Relaxed surfaces of La2Ni4CuGe3 (P4mm)

Miller indices refer to the conventional cell with roughly a = 4.2 Å, c = 9.8 Å. A slab's termination, or an adsorbate's site, needn't be the most stable one. Unless it was free, the lattice is the bulk crystal's, which may come from another functional.

A (001) slab (1 Cu, 3 Ge, 2 La and 4 Ni atoms), relaxed in RPBE with the first 6 atoms held:
10
Lattice="4.2285 0 0 0 4.2285 0 0 0 24.2541" pbc="T T F"
La 0 0 6.935
Ge 2.114 2.114 7.827
Ni 2.114 0 9.003
Ni 0 2.114 9.003
Cu 0 0 10.32
La 2.114 2.114 11.476
Ge 0 0 12.903
Ni 2.114 0 14.037
Ni 0 2.114 14.037
Ge 2.114 2.114 15.09

A (001) slab (1 Cu, 3 Ge, 2 La and 4 Ni atoms), relaxed in RPBE with the first 6 atoms held:
10
Lattice="4.2285 0 0 0 4.2285 0 0 0 24.2541" pbc="T T F"
Ge 2.114 2.114 6.694
Ni 2.114 0 7.753
Ni 0 2.114 7.753
Ge 0 0 8.909
La 2.114 2.114 10.278
Cu 0 0 11.434
Ni 2.114 0 12.758
Ni 0 2.114 12.758
Ge 2.114 2.114 13.936
La 0 0 14.825

A (001) slab with CO added as an adsorbate (1 C, 2 Cu, 6 Ge, 4 La, 8 Ni and 1 O atoms), relaxed in RPBE with the first 12 atoms held:
22
Lattice="4.2285 4.2285 0 -4.2285 4.2285 0 0 0 24.2541" pbc="T T F"
Ge -2.114 2.114 6.694
Ge 2.114 2.114 6.694
Ni 0 2.114 7.753
Ni -2.114 4.229 7.753
Ni 2.114 4.229 7.753
Ni 0 6.343 7.753
Ge 0 0 8.909
Ge 0 4.229 8.909
La -2.114 2.114 10.278
La 2.114 2.114 10.278
Cu 0 0 11.434
Cu 0 4.229 11.434
Ni 0.276 2.1 12.702
Ni 2.129 3.966 12.697
Ni -2.169 4.178 12.801
Ni 0.055 6.382 12.782
Ge -1.916 1.963 13.564
Ge -1.996 6.204 14.063
La 0.182 4.233 15.022
La 4.163 4.193 15.148
C 2.303 5.774 15.782
O 1.255 6.377 16.279

A (001) slab with CO added as an adsorbate (1 C, 2 Cu, 6 Ge, 4 La, 8 Ni and 1 O atoms), relaxed in RPBE with the first 12 atoms held:
22
Lattice="4.2285 4.2285 0 -4.2285 4.2285 0 0 0 24.2541" pbc="T T F"
Ge -2.114 2.114 6.694
Ge 2.114 2.114 6.694
Ni 0 2.114 7.753
Ni -2.114 4.229 7.753
Ni 2.114 4.229 7.753
Ni 0 6.343 7.753
Ge 0 0 8.909
Ge 0 4.229 8.909
La -2.114 2.114 10.278
La 2.114 2.114 10.278
Cu 0 0 11.434
Cu 0 4.229 11.434
Ni 0.284 2.098 12.702
Ni 2.131 3.944 12.702
Ni -2.165 4.173 12.797
Ni 0.056 6.393 12.797
Ge -1.931 1.931 13.538
Ge -1.976 6.204 14.078
La 0.1 4.129 14.979
La -0.016 0.016 15.142
C -1.754 1.754 15.783
O -2.587 2.587 16.305

A (001) slab with CO added as an adsorbate (1 C, 2 Cu, 6 Ge, 4 La, 8 Ni and 1 O atoms), relaxed in RPBE with the first 12 atoms held:
22
Lattice="4.2285 4.2285 0 -4.2285 4.2285 0 0 0 24.2541" pbc="T T F"
La 0 0 6.935
La 0 4.229 6.935
Ge -2.114 2.114 7.827
Ge 2.114 2.114 7.827
Ni 0 2.114 9.003
Ni -2.114 4.229 9.003
Ni 2.114 4.229 9.003
Ni 0 6.343 9.003
Cu 0 0 10.32
Cu 0 4.229 10.32
La -2.114 2.114 11.476
La 2.114 2.114 11.476
Ge -4.171 4.229 12.913
Ge -0.187 4.229 12.917
Ni 2.008 4.229 13.836
Ni 0.421 2.16 13.916
Ni 0.421 6.297 13.916
Ni -2.246 4.229 14.459
Ge -1.653 1.931 14.989
Ge -1.653 6.526 14.989
C -2.611 4.229 16.217
O -2.885 4.229 17.345

A (001) slab (2 Cu, 6 Ge, 4 La and 8 Ni atoms), relaxed in RPBE with the first 12 atoms held:
20
Lattice="4.2285 4.2285 0 -4.2285 4.2285 0 0 0 24.2541" pbc="T T F"
Ge -2.114 2.114 6.694
Ge 2.114 2.114 6.694
Ni 0 2.114 7.753
Ni -2.114 4.229 7.753
Ni 2.114 4.229 7.753
Ni 0 6.343 7.753
Ge 0 0 8.909
Ge 0 4.229 8.909
La -2.114 2.114 10.278
La 2.114 2.114 10.278
Cu 0 0 11.434
Cu 0 4.229 11.434
Ni 0.049 2.124 12.768
Ni -2.12 4.164 12.768
Ni 2.104 4.185 12.768
Ni 0.069 6.347 12.768
Ge -2.062 6.295 13.932
Ge -2.062 2.066 13.969
La -4.189 4.192 14.834
La 0.039 4.192 14.834
